Relaxed point defects in ZrSn3O8 (Pmn21)

Each is one defect in a periodic cell, named by the atoms that it adds and removes. Nearby atoms may have rearranged, and its site needn't be the most stable one. Unless it was free, the lattice is the bulk crystal's, which may come from another functional.

O in place of one Sn atom (O97Sn35Zr12, charge -4), loosely relaxed in r2SCAN:
144
Lattice="0 0 9.5778 9.6436 0 0 0 19.1581 0" pbc="T T T"
Sn 0.004 6.016 0.008
Sn 3.216 6.017 0.006
Sn 6.431 6.013 0.009
Sn 0.008 10.789 0.008
Sn 3.225 10.759 0.015
Sn 6.435 10.757 0.011
Sn 3.167 15.477 0.016
O 9.064 14.739 0.568
O 1.628 0.336 0.926
O 4.826 0.355 0.934
O 8.007 0.352 0.93
O 1.609 5.092 0.925
O 4.821 5.095 0.927
O 8.04 5.092 0.925
O 1.608 9.802 0.918
O 4.832 9.786 0.906
O 8.045 9.802 0.918
O 4.848 14.57 0.932
O 1.845 14.622 1.137
O 7.771 14.55 1.12
O 6.429 2.76 1.45
O 6.384 17.027 1.423
O 3.284 17.056 1.39
O 9.623 17.167 1.388
O 0 2.739 1.458
O 3.213 2.752 1.455
O 0.003 7.443 1.49
O 3.219 7.445 1.488
O 6.433 7.444 1.489
O 3.244 12.123 1.527
O 6.423 12.134 1.526
O 9.637 12.128 1.549
Zr 1.569 17.812 2.282
Zr 8.076 17.873 2.317
Sn 1.605 3.64 2.397
Sn 4.821 3.644 2.398
Sn 8.039 3.641 2.397
Sn 1.613 8.393 2.399
Sn 4.826 8.391 2.405
Sn 8.039 8.391 2.401
Sn 4.821 13.139 2.395
Sn 1.613 13.167 2.385
Zr 4.816 17.975 2.412
Sn 8.039 13.067 2.474
O 0.001 4.616 3.303
O 3.214 4.614 3.307
O 6.431 4.612 3.31
O 0.004 9.294 3.33
O 3.222 9.307 3.327
O 6.431 9.297 3.338
O 0.013 18.872 3.346
O 3.195 18.884 3.327
O 6.436 18.9 3.33
O 6.414 13.986 3.4
O 9.63 13.979 3.403
O 3.262 13.947 3.453
O 1.602 2.216 3.835
O 4.818 2.213 3.828
O 8.039 2.214 3.831
O 1.615 11.654 3.833
O 1.605 16.386 3.811
O 4.824 16.395 3.803
O 8.044 16.395 3.812
O 1.611 6.963 3.881
O 4.824 6.96 3.882
O 8.041 6.959 3.881
O 4.848 11.649 3.869
O 8.027 11.61 3.88
Zr 0.001 1.17 4.776
Zr 3.196 1.193 4.769
Zr 6.436 1.209 4.772
Sn 0.004 6.02 4.793
Sn 3.216 6.022 4.792
Sn 6.432 6.022 4.792
Sn 0.019 10.74 4.793
Sn 6.428 10.747 4.828
Sn 3.222 10.792 4.781
Sn 0.002 15.493 4.794
Sn 3.226 15.505 4.777
Sn 6.428 15.516 4.777
O 4.819 0.338 5.71
O 1.611 0.357 5.734
O 8.025 0.356 5.729
O 1.609 5.098 5.71
O 4.823 5.103 5.71
O 8.038 5.103 5.713
O 1.636 9.798 5.699
O 4.815 9.815 5.726
O 8.036 9.782 5.711
O 1.632 14.599 5.713
O 8.016 14.592 5.714
O 4.837 14.613 5.761
O 3.237 17.061 6.105
O 6.397 17.065 6.107
O -0.001 2.755 6.244
O 0.008 12.143 6.22
O 9.634 17.014 6.159
O 3.217 2.752 6.25
O 6.426 2.756 6.253
O 3.218 7.443 6.282
O 6.43 7.447 6.278
O 0.007 7.45 6.277
O 3.222 12.198 6.268
O 6.457 12.193 6.286
Sn 1.603 3.641 7.176
Sn 8.042 3.647 7.177
Sn 4.819 3.658 7.175
Sn 1.612 8.399 7.195
Sn 4.824 8.386 7.196
Sn 8.042 8.387 7.2
Sn 4.84 13.137 7.192
Sn 1.597 13.156 7.201
Sn 8.087 13.169 7.216
Zr 1.6 17.847 7.224
Zr 4.813 17.916 7.161
Zr 8.032 17.872 7.214
O 0.03 13.986 8.049
O 0.002 4.618 8.094
O 3.209 4.615 8.094
O 6.434 4.612 8.097
O 0.004 9.314 8.119
O 3.222 9.3 8.125
O 6.431 9.302 8.117
O 3.242 14.008 8.122
O 6.435 14.023 8.136
O 9.639 18.899 8.102
O 3.24 18.953 8.057
O 6.386 18.963 8.054
O 1.85 16.524 8.549
O 7.75 16.555 8.546
O 1.594 2.217 8.631
O 4.815 2.249 8.635
O 8.051 2.22 8.626
O 4.779 16.423 8.602
O 1.61 6.963 8.676
O 4.826 6.954 8.673
O 8.04 6.957 8.677
O 1.631 11.643 8.655
O 4.833 11.657 8.651
O 8.031 11.654 8.661
Zr 3.213 1.223 9.543
Zr 6.426 1.239 9.533
Sn 6.393 15.552 9.545
Zr 0.001 1.19 9.568

O in place of one Sn atom (O97Sn35Zr12, charge -1, atomic moments summing to 0.9 μB), loosely relaxed in r2SCAN:
144
Lattice="0 0 9.5778 9.6436 0 0 0 19.1581 0" pbc="T T T"
Sn 0.003 6.013 0.014
Sn 3.214 6.017 0.012
Sn 6.43 6.014 0.013
Sn 0 10.748 0.01
Sn 6.43 10.749 0.008
Sn 3.223 10.757 0.026
Sn 3.156 15.521 0.005
O 8.149 14.375 0.646
O 1.613 0.307 0.928
O 4.824 0.314 0.936
O 8.015 0.319 0.93
O 1.609 5.107 0.938
O 4.821 5.111 0.938
O 8.038 5.106 0.937
O 1.61 9.825 0.925
O 4.836 9.823 0.935
O 8.038 9.827 0.935
O 4.842 14.557 0.892
O 1.744 14.515 1.028
O 3.254 16.98 1.439
O 9.642 2.745 1.46
O 3.211 2.75 1.46
O 6.427 2.756 1.459
O 0.005 7.47 1.484
O 3.215 7.47 1.484
O 6.435 7.464 1.484
O 3.252 12.142 1.536
O 0.021 12.152 1.515
O 6.475 12.205 1.479
O 6.41 16.923 1.459
O 9.623 17.025 1.481
Zr 1.556 17.837 2.308
Zr 8.08 17.879 2.324
Sn 1.605 3.651 2.404
Sn 4.818 3.655 2.402
Sn 8.038 3.653 2.404
Sn 1.609 8.391 2.408
Sn 4.826 8.38 2.402
Sn 8.045 8.382 2.406
Sn 1.637 13.12 2.429
Sn 4.852 13.153 2.388
Zr 4.814 17.961 2.419
Sn 8.082 13.055 2.451
O 0 4.615 3.314
O 3.213 4.613 3.319
O 6.429 4.61 3.321
O 0.003 9.334 3.333
O 3.219 9.332 3.315
O 6.439 9.318 3.322
O 9.639 14.024 3.345
O 6.496 14.085 3.259
O 0.006 18.861 3.346
O 3.204 18.851 3.34
O 6.429 18.862 3.338
O 3.252 14.005 3.387
O 1.597 2.202 3.83
O 4.814 2.198 3.818
O 8.042 2.202 3.826
O 1.608 16.363 3.842
O 4.822 16.385 3.828
O 1.609 6.977 3.892
O 4.822 6.972 3.89
O 8.041 6.972 3.892
O 1.598 11.696 3.916
O 4.854 11.691 3.873
O 8.048 11.675 3.942
O 8.04 16.397 3.851
Zr 0.002 1.183 4.794
Zr 3.19 1.206 4.771
Zr 6.435 1.227 4.76
Sn 0.003 6.021 4.8
Sn 3.214 6.023 4.799
Sn 6.431 6.023 4.798
Sn 6.424 10.723 4.807
Sn 0.014 10.75 4.84
Sn 3.228 10.766 4.781
Sn 3.219 15.512 4.799
Sn 6.43 15.524 4.784
Sn 9.636 15.51 4.795
O 1.609 0.331 5.737
O 4.82 0.341 5.717
O 8.017 0.335 5.732
O 1.608 5.114 5.723
O 4.822 5.12 5.724
O 8.037 5.118 5.726
O 1.618 9.847 5.743
O 4.813 9.816 5.715
O 4.834 14.553 5.713
O 8.028 14.554 5.743
O 8.047 9.842 5.753
O 1.586 14.574 5.778
O 3.229 17.028 6.144
O 3.213 2.753 6.247
O 6.426 2.757 6.247
O 9.642 2.753 6.25
O 6.394 17.025 6.154
O 9.625 16.99 6.19
O 0.004 7.475 6.272
O 3.214 7.47 6.275
O 6.43 7.477 6.266
O 3.216 12.18 6.27
O 6.391 12.16 6.273
O 9.639 12.253 6.351
Sn 1.605 3.651 7.183
Sn 4.818 3.658 7.181
Sn 8.038 3.654 7.182
Sn 1.613 8.383 7.203
Sn 4.82 8.383 7.201
Sn 8.039 8.375 7.205
Sn 1.646 13.126 7.209
Sn 4.802 13.128 7.193
Sn 7.951 13.102 7.179
Zr 1.592 17.854 7.248
Zr 8.03 17.901 7.212
Zr 4.805 17.959 7.15
O 0.001 4.609 8.107
O 3.212 4.609 8.107
O 6.43 4.606 8.109
O 0.005 9.325 8.111
O 3.216 9.329 8.12
O 6.43 9.319 8.11
O 3.214 14.021 8.128
O 6.392 14.027 8.119
O 3.221 18.922 8.083
O 6.397 18.92 8.086
O 9.632 18.888 8.111
O 9.517 14.01 8.318
O 1.599 2.205 8.629
O 4.814 2.219 8.629
O 8.04 2.204 8.623
O 4.761 16.435 8.6
O 1.766 16.458 8.554
O 7.821 16.496 8.556
O 1.608 6.967 8.684
O 4.824 6.965 8.681
O 8.04 6.964 8.685
O 1.604 11.706 8.687
O 4.822 11.677 8.672
O 8.031 11.668 8.657
O 9.317 14.801 9.545
Sn 6.369 15.586 9.503
Zr 3.211 1.23 9.562
Zr 6.423 1.244 9.555
Zr 9.641 1.217 9.571

O in place of one Sn atom (O97Sn35Zr12, charge -3, atomic moments summing to 0.9 μB), loosely relaxed in r2SCAN:
144
Lattice="0 0 9.5778 9.6436 0 0 0 19.1581 0" pbc="T T T"
Sn 0.004 6.02 0.01
Sn 3.215 6.022 0.008
Sn 6.431 6.017 0.012
Sn 0.007 10.774 0.008
Sn 3.223 10.758 0.014
Sn 6.436 10.756 0.005
Sn 3.161 15.482 0.012
O 9.145 14.766 0.563
O 1.622 0.335 0.93
O 4.824 0.353 0.938
O 8.008 0.355 0.937
O 1.609 5.102 0.928
O 4.821 5.104 0.928
O 8.039 5.101 0.927
O 1.608 9.804 0.919
O 4.835 9.792 0.907
O 8.043 9.805 0.921
O 4.856 14.574 0.927
O 7.859 14.539 1.055
O 1.835 14.591 1.117
O 6.427 2.765 1.449
O 3.275 17.043 1.397
O 6.391 17.012 1.421
O 9.616 17.131 1.414
O -0.001 2.747 1.456
O 3.211 2.757 1.452
O 6.432 7.449 1.491
O 0.004 7.451 1.492
O 3.219 7.453 1.49
O 3.253 12.12 1.53
O 6.438 12.15 1.51
O 9.637 12.139 1.535
Zr 1.567 17.818 2.289
Zr 8.072 17.886 2.326
Sn 1.605 3.649 2.397
Sn 8.038 3.649 2.397
Sn 4.819 3.652 2.396
Sn 1.614 8.394 2.402
Sn 4.827 8.392 2.404
Sn 8.039 8.388 2.403
Sn 4.831 13.138 2.391
Sn 1.624 13.153 2.394
Zr 4.813 17.969 2.408
Sn 8.044 13.042 2.489
O 0 4.62 3.306
O 3.214 4.617 3.31
O 6.43 4.615 3.312
O 0.004 9.3 3.326
O 3.224 9.315 3.322
O 6.432 9.301 3.333
O 0.012 18.87 3.349
O 3.194 18.874 3.333
O 6.43 18.888 3.339
O 3.267 13.944 3.447
O 6.434 14.002 3.366
O 9.63 13.981 3.387
O 1.599 2.215 3.83
O 4.816 2.211 3.822
O 8.039 2.212 3.827
O 1.61 11.65 3.843
O 1.605 16.374 3.81
O 4.822 16.385 3.802
O 8.042 16.39 3.81
O 1.611 6.97 3.885
O 4.823 6.967 3.885
O 8.04 6.966 3.886
O 8.031 11.602 3.896
O 4.855 11.653 3.872
Zr 0 1.177 4.787
Zr 3.193 1.201 4.767
Zr 6.435 1.218 4.772
Sn 0.003 6.024 4.793
Sn 3.214 6.025 4.793
Sn 6.431 6.025 4.792
Sn 0.023 10.729 4.804
Sn 6.426 10.732 4.833
Sn 3.222 10.791 4.78
Sn 0 15.491 4.795
Sn 3.222 15.498 4.783
Sn 6.429 15.516 4.775
O 4.817 0.349 5.718
O 1.61 0.356 5.741
O 8.022 0.355 5.736
O 1.608 5.107 5.711
O 4.823 5.111 5.711
O 8.038 5.111 5.714
O 1.638 9.793 5.699
O 4.811 9.811 5.725
O 8.04 9.779 5.713
O 1.624 14.583 5.714
O 8.014 14.575 5.701
O 4.839 14.603 5.755
O 3.233 17.058 6.102
O 6.397 17.06 6.109
O 3.214 2.76 6.246
O 6.426 2.764 6.249
O 9.642 2.762 6.245
O 0.007 12.135 6.238
O 9.631 17.012 6.156
O 3.218 7.445 6.287
O 0.007 7.453 6.28
O 6.428 7.451 6.28
O 3.212 12.191 6.272
O 6.446 12.183 6.284
Sn 1.605 3.651 7.178
Sn 4.818 3.664 7.176
Sn 8.04 3.656 7.179
Sn 1.613 8.393 7.196
Sn 4.822 8.384 7.199
Sn 8.042 8.38 7.201
Sn 4.83 13.132 7.193
Sn 1.589 13.158 7.213
Sn 8.067 13.156 7.203
Zr 1.598 17.845 7.23
Zr 4.806 17.927 7.152
Zr 8.032 17.869 7.216
O 0.002 14.006 8.033
O 0.002 4.62 8.098
O 3.21 4.619 8.099
O 6.431 4.616 8.101
O 0.005 9.315 8.113
O 3.22 9.305 8.122
O 6.433 9.308 8.11
O 3.235 14.002 8.126
O 6.427 14.012 8.143
O 3.234 18.947 8.062
O 6.39 18.943 8.068
O 9.635 18.89 8.107
O 1.836 16.508 8.545
O 7.778 16.519 8.539
O 1.593 2.216 8.625
O 4.815 2.242 8.628
O 8.047 2.217 8.619
O 4.766 16.426 8.592
O 1.609 6.968 8.681
O 4.826 6.961 8.68
O 8.039 6.963 8.682
O 1.622 11.655 8.667
O 4.83 11.654 8.654
O 8.035 11.657 8.665
Zr 3.211 1.227 9.545
Zr 6.424 1.242 9.536
Sn 6.377 15.573 9.519
Zr 9.642 1.199 9.566

Zr in place of one O atom (O95Sn36Zr13, charge +2), loosely relaxed in r2SCAN:
144
Lattice="0 0 9.5778 9.6436 0 0 0 19.1581 0" pbc="T T T"
Sn 0 6.026 0.016
Sn 3.218 6.028 0.019
Sn 6.425 6.028 0.019
Sn -0.001 10.59 0.009
Sn 3.228 10.698 0.005
Sn 6.413 10.696 0.003
Sn 3.214 15.517 0.037
Sn 6.43 15.515 0.039
O 4.821 0.334 0.903
O 1.594 0.374 0.87
O 8.049 0.374 0.871
O 1.607 5.098 0.924
O 4.822 5.089 0.921
O 8.036 5.098 0.925
O 1.638 9.779 0.947
O 8.003 9.778 0.947
O 4.821 9.812 0.962
O 1.437 14.721 1.032
O 4.822 14.658 1.044
O 8.21 14.712 1.041
O 3.186 17.091 1.347
O 6.457 17.089 1.347
O 0 2.748 1.431
O 3.217 2.736 1.437
O 6.426 2.736 1.437
O 9.641 12.04 1.418
O 3.212 12.197 1.448
O 6.425 12.195 1.445
O -0.001 17.07 1.367
O 3.22 7.445 1.495
O 6.422 7.445 1.495
O 0 7.463 1.477
Zr 4.822 17.91 2.32
Sn 1.611 3.671 2.377
Sn 4.822 3.667 2.384
Sn 8.032 3.671 2.377
Sn 1.613 8.356 2.418
Sn 4.822 8.37 2.42
Sn 8.031 8.356 2.418
Sn 1.584 12.946 2.391
Sn 8.053 12.941 2.382
Sn 4.82 13.111 2.422
Zr 1.673 18.182 2.37
Zr 7.972 18.179 2.371
Zr 0.004 15.512 2.737
O 0 4.552 3.336
O 3.214 4.571 3.322
O 6.43 4.572 3.322
O 0 9.286 3.34
O 3.211 9.291 3.344
O 6.433 9.292 3.344
O 3.182 13.999 3.338
O 6.468 13.997 3.334
O 0 18.906 3.326
O 3.269 18.909 3.323
O 6.376 18.908 3.322
O 1.666 16.391 3.587
O 7.98 16.39 3.587
O 1.622 2.169 3.773
O 4.822 2.202 3.816
O 8.021 2.169 3.773
O 4.824 16.382 3.771
O 1.606 6.927 3.867
O 4.822 6.935 3.871
O 8.038 6.927 3.867
O 1.603 11.62 3.931
O 8.043 11.623 3.928
O 4.823 11.654 3.877
Sn 6.417 15.494 4.748
Zr 0 1.344 4.771
Zr 3.234 1.301 4.807
Zr 6.41 1.3 4.807
Sn 0 6.014 4.777
Sn 3.217 6.017 4.778
Sn 6.426 6.017 4.778
Sn 0.001 10.677 4.846
Sn 3.231 10.708 4.826
Sn 6.414 10.709 4.825
Sn 3.231 15.494 4.751
Sn 0 15.104 5.448
O 1.59 0.337 5.686
O 4.821 0.349 5.739
O 8.052 0.336 5.687
O 1.607 5.107 5.701
O 4.821 5.098 5.696
O 8.036 5.107 5.701
O 4.822 9.78 5.724
O 1.613 9.82 5.776
O 8.031 9.821 5.775
O 4.824 14.605 5.765
O 1.888 14.58 5.993
O 7.757 14.582 5.995
O 3.195 17.064 6.081
O 6.448 17.064 6.082
O -0.001 2.778 6.242
O 3.212 2.774 6.242
O 6.431 2.774 6.242
O 0 7.444 6.249
O 0 12.262 6.227
O 3.219 7.437 6.26
O 6.424 7.437 6.26
O 3.263 12.143 6.311
O 6.381 12.143 6.311
O 0 16.917 6.355
Zr 4.822 17.897 7.128
Zr 1.627 18.014 7.124
Zr 8.017 18.012 7.124
Sn 1.611 3.722 7.18
Sn 4.822 3.714 7.181
Sn 8.032 3.722 7.18
Sn 1.616 8.329 7.187
Sn 8.028 8.329 7.186
Sn 4.821 8.351 7.196
Sn 4.822 13.142 7.241
Sn 1.678 12.995 7.26
Sn 7.967 12.996 7.261
O 0.001 14.103 7.944
O 0 4.588 8.13
O 3.218 4.604 8.119
O 6.426 4.604 8.119
O -0.001 9.237 8.102
O 3.214 9.272 8.115
O 6.43 9.272 8.114
O 0 18.901 8.085
O 3.236 18.861 8.089
O 6.408 18.859 8.091
O 3.219 13.939 8.305
O 6.426 13.938 8.307
O 1.628 2.208 8.55
O 4.822 2.208 8.566
O 8.014 2.208 8.551
O 1.68 16.444 8.577
O 4.823 16.378 8.597
O 7.966 16.44 8.581
O 1.608 6.927 8.666
O 4.822 6.938 8.671
O 8.036 6.927 8.666
O 1.582 11.597 8.688
O 4.821 11.631 8.668
O 8.06 11.598 8.689
Sn 0.002 15.611 9.305
Zr -0.001 1.343 9.476
Zr 3.236 1.283 9.522
Zr 6.408 1.281 9.524

Zr in place of one O atom (O95Sn36Zr13, charge +4), loosely relaxed in r2SCAN:
144
Lattice="0 0 9.5778 9.6436 0 0 0 19.1581 0" pbc="T T T"
Zr 6.421 1.214 0.015
Sn 6.406 10.782 0.038
Sn 3.199 15.531 0.015
Sn 6.403 15.52 0.017
Sn 9.612 15.534 0.015
Sn 6.459 6.074 0.082
O 1.632 4.997 0.782
O 4.812 0.303 0.939
O 8.029 0.301 0.937
O 4.782 5.193 0.948
O 8.118 5.165 0.931
O 4.764 9.789 0.888
O 1.569 9.932 0.879
O 8.056 9.852 0.884
O 1.582 14.602 0.928
O 1.601 0.407 1.02
O 4.788 14.604 0.961
O 8.014 14.608 0.955
O 3.296 2.723 1.445
O 9.562 2.712 1.446
O 9.595 12.235 1.434
O -0.001 17.033 1.411
O 3.18 17.033 1.411
O 6.411 17.001 1.432
O 6.431 2.778 1.466
O 3.194 12.203 1.469
O 6.387 12.202 1.498
O 0.286 7.412 1.593
O 3.065 7.418 1.583
O 6.526 7.497 1.587
Sn 1.606 3.236 2.32
Sn 1.568 13.136 2.329
Sn 4.834 3.706 2.381
Sn 8.032 3.706 2.381
Sn 1.654 6.136 2.415
Sn 4.845 8.369 2.393
Sn 4.787 13.16 2.404
Sn 7.997 13.159 2.389
Zr 1.592 17.944 2.418
Zr 4.807 17.921 2.397
Zr 8.018 17.922 2.398
Sn 8.109 8.59 2.593
Zr 1.51 9.101 2.617
O 0.225 4.759 3.211
O 3.021 4.759 3.231
O 6.432 4.673 3.279
O 3.319 9.375 3.345
O 6.401 14.048 3.331
O 6.414 18.91 3.315
O 6.353 9.347 3.379
O 0.002 13.959 3.378
O 3.132 13.968 3.37
O 3.213 18.867 3.364
O 9.616 18.868 3.362
O 1.505 11.305 3.574
O 7.994 11.673 3.83
O 1.583 16.413 3.835
O 4.793 16.394 3.823
O 8.016 16.398 3.822
O 1.602 2.123 3.91
O 4.758 2.297 3.86
O 8.091 2.296 3.86
O 4.755 6.941 3.905
O 8.097 6.941 3.945
O 4.776 11.737 3.887
O 1.585 7.171 4.092
Zr 6.422 1.299 4.732
Sn 6.43 6.07 4.788
Sn 3.219 10.829 4.837
Sn 6.374 10.82 4.797
Sn 3.189 15.49 4.769
Sn 6.404 15.497 4.78
Sn 9.616 15.494 4.766
Zr 3.237 1.171 4.862
Zr 9.608 1.17 4.864
Sn 9.543 10.851 4.862
Sn 3.267 6.025 5.018
Sn 9.587 6.005 5.009
O 1.551 9.753 5.552
O 4.871 0.327 5.728
O 7.97 0.327 5.727
O 7.985 5.037 5.723
O 1.609 5.091 5.743
O 4.87 5.053 5.716
O 7.992 9.831 5.688
O 4.786 9.886 5.748
O 1.577 14.624 5.741
O 4.788 14.573 5.702
O 8.015 14.585 5.705
O 1.6 0.303 5.773
O 3.223 16.991 6.174
O 6.41 16.975 6.201
O 9.601 16.995 6.171
O 3.221 2.727 6.287
O 6.429 2.727 6.284
O 9.636 2.726 6.289
O 6.409 7.495 6.278
O 3.134 12.244 6.26
O 6.404 12.241 6.258
O 9.637 12.254 6.274
O 3.225 7.479 6.394
O 9.621 7.462 6.396
Zr 1.591 17.837 7.131
Sn 1.608 3.601 7.205
Sn 4.851 3.628 7.217
Sn 8.013 3.631 7.228
Sn 1.59 8.481 7.193
Sn 4.836 8.486 7.216
Sn 7.997 8.462 7.203
Sn 1.58 13.238 7.222
Sn 4.8 13.173 7.183
Sn 7.985 13.205 7.193
Zr 4.824 17.908 7.171
Zr 8.002 17.906 7.169
O 0 4.643 8.038
O 3.232 4.647 8.027
O 3.182 9.396 8.09
O 6.424 9.394 8.106
O 9.632 9.408 8.065
O 3.21 14.077 8.13
O 6.387 14.104 8.111
O 9.597 14.082 8.133
O 0.002 18.833 8.096
O 3.182 18.836 8.095
O 6.415 18.86 8.124
O 6.429 4.627 8.172
O 4.81 2.188 8.644
O 8.038 2.185 8.646
O 1.587 11.745 8.628
O 4.826 11.716 8.642
O 7.966 11.742 8.622
O 1.586 16.408 8.627
O 8.01 16.441 8.647
O 1.602 2.215 8.676
O 1.619 7.018 8.658
O 4.887 7.087 8.729
O 8.007 7.062 8.702
O 4.801 16.447 8.655
Sn 3.284 6.097 9.402
Sn 9.609 6.1 9.42
Zr 3.224 1.146 9.515
Zr 9.621 1.143 9.516
Sn 3.217 10.852 9.525
Sn 9.58 10.879 9.489

Zr in place of one O atom (O95Sn36Zr13, charge +6), loosely relaxed in r2SCAN:
144
Lattice="0 0 9.5778 9.6436 0 0 0 19.1581 0" pbc="T T T"
Zr 6.43 1.284 0.038
Sn 0.033 6.011 0.005
Sn 3.234 6.047 0.025
Sn 6.44 6.019 0.002
Sn 3.232 10.738 0.069
Sn 3.236 15.456 0.06
O 8.105 14.493 0.571
O 1.601 0.321 0.827
O 1.557 14.499 0.845
O 4.831 0.227 0.923
O 8.106 0.311 0.916
O 1.631 5.116 0.933
O 4.844 5.118 0.93
O 1.599 9.84 0.909
O 4.868 9.825 0.898
O 8.065 9.847 0.905
O 4.904 14.544 0.891
O 8.055 5.148 0.957
O 0.025 2.777 1.441
O 3.238 2.745 1.471
O 6.448 2.752 1.472
O 0.048 7.478 1.497
O 3.231 7.499 1.501
O 6.425 7.481 1.496
O 6.466 12.104 1.476
O 9.632 12.139 1.521
O 3.239 12.197 1.561
O 6.694 16.693 1.648
O 9.545 16.749 1.619
O 3.181 16.834 1.58
Zr 1.61 18.067 2.13
Sn 1.635 3.707 2.402
Sn 4.842 3.711 2.403
Sn 8.057 3.698 2.401
Sn 8.058 8.195 2.399
Sn 1.63 8.435 2.394
Sn 4.838 8.434 2.388
Sn 8.042 11.257 2.371
Sn 1.603 13.141 2.415
Sn 4.888 13.137 2.4
Zr 4.8 17.9 2.411
Zr 8.066 18.182 2.448
Zr 8.099 14.956 2.452
O 6.625 9.584 3.199
O 9.498 9.577 3.198
O 0.02 4.598 3.339
O 3.237 4.649 3.306
O 6.455 4.595 3.347
O 3.235 9.432 3.258
O 3.224 14.166 3.288
O 6.451 14.214 3.308
O 3.163 18.771 3.293
O 6.391 18.857 3.315
O 0.18 14.394 3.387
O 0.133 18.78 3.363
O 8.073 2.131 3.739
O 1.633 2.185 3.782
O 4.824 2.187 3.782
O 1.594 7.067 3.903
O 4.881 7.065 3.899
O 4.908 11.771 3.949
O 8.057 6.973 3.953
O 1.563 11.774 3.952
O 8.091 16.423 3.983
O 4.845 16.46 3.955
O 8.061 11.846 4.216
Zr 0.04 1.315 4.787
Zr 3.234 1.281 4.767
Zr 6.433 1.334 4.771
Sn 0.038 6.017 4.814
Sn 6.434 6.012 4.823
Sn 3.237 6.088 4.756
Sn 3.235 10.815 4.762
Sn 3.361 15.408 4.891
Sn 6.4 15.564 4.946
Sn 0.054 10.726 4.989
Sn 6.417 10.724 4.995
Sn 9.58 15.385 5.193
O 8.05 0.315 5.643
O 1.631 0.34 5.71
O 4.847 0.301 5.67
O 1.653 5.116 5.678
O 4.815 5.117 5.682
O 8.064 5.116 5.719
O 1.68 9.803 5.705
O 4.787 9.793 5.697
O 7.935 14.457 5.738
O 1.695 14.607 5.678
O 8.062 9.771 5.758
O 4.892 14.5 5.764
O 3.247 2.737 6.243
O 6.444 2.772 6.228
O 0.054 17.029 6.246
O 3.181 16.985 6.159
O 0.023 2.75 6.258
O 0.041 7.448 6.284
O 3.235 7.448 6.284
O 6.431 7.45 6.284
O 3.238 12.239 6.257
O 6.464 16.993 6.322
O 0.041 12.198 6.393
O 6.433 12.104 6.465
Sn 1.652 3.721 7.158
Sn 4.838 3.713 7.174
Sn 8.049 3.705 7.175
Sn 8.059 8.304 7.187
Sn 1.653 8.357 7.202
Sn 4.817 8.357 7.201
Sn 1.672 13.13 7.215
Sn 4.824 13.107 7.246
Zr 4.826 18.017 7.16
Zr 1.654 18.061 7.19
Zr 8.042 18.116 7.192
Sn 8.039 13.109 7.272
O 0.052 14.257 7.859
O 0.024 9.338 8.041
O 6.452 9.332 8.042
O 0.023 4.568 8.13
O 3.244 4.608 8.121
O 6.45 4.617 8.098
O 3.232 9.348 8.119
O 3.237 14.146 8.065
O 6.425 14.113 8.059
O 0.032 18.949 8.097
O 3.255 18.932 8.09
O 6.418 18.92 8.111
O 1.666 2.224 8.58
O 4.873 2.212 8.615
O 8 2.193 8.576
O 8.068 16.57 8.625
O 1.623 6.969 8.692
O 4.845 6.982 8.702
O 8.063 6.987 8.726
O 4.776 11.745 8.727
O 8.076 11.715 8.725
O 1.675 11.772 8.717
O 4.789 16.544 8.733
O 1.693 16.585 8.754
Sn 0.093 10.757 9.446
Sn 6.384 10.753 9.433
Sn 0.065 15.601 9.402
Sn 6.43 15.596 9.427
Zr 3.277 1.349 9.544
Zr 0.01 1.429 9.475
